Relaxed crystal structures

Sr2NiTaO6 (I4/m), relaxed in r2SCAN:
{"group": "I4/m", "cell": {"a": 5.435, "c": 8.126}, "sites": [["Sr", "4d", 0, 0.5, 0.25], ["Ni", "2a", 0, 0, 0], ["Ta", "2b", 0, 0, 0.5], ["O", "4e", 0, 0, 0.2572], ["O", "8h", 0.2149, 0.2749, 0]]}

MgTa2O6 (P42/mnm), relaxed in r2SCAN:
{"group": "P4_2/mnm", "cell": {"a": 4.724, "c": 9.191}, "sites": [["Mg", "2a", 0, 0, 0], ["Ta", "4e", 0, 0, 0.3322], ["O", "4f", 0.3106, 0.3106, 0], ["O", "8j", 0.2977, 0.2977, 0.3244]]}

Ta2VO6 (P42/mnm), relaxed in PBEsol:
{"group": "P4_2/mnm", "cell": {"a": 4.76, "c": 8.97}, "sites": [["Ta", "4e", 0, 0, 0.3297], ["V", "2a", 0, 0, 0], ["O", "4f", 0.3066, 0.3066, 0], ["O", "8j", 0.2972, 0.2972, 0.3302]]}

Sr2IrTaO6 (C2/m), relaxed in r2SCAN:
{"group": "C2/m", "cell": {"a": 9.76, "b": 5.602, "c": 5.682, "beta": 125.62}, "sites": [["Sr", "4i", 0.2514, 0, 0.7546], ["Ir", "2a", 0, 0, 0], ["Ta", "2d", 0, 0.5, 0.5], ["O", "4i", 0.2545, 0, 0.3111], ["O", "8j", 0.0298, 0.2529, 0.7742]]}
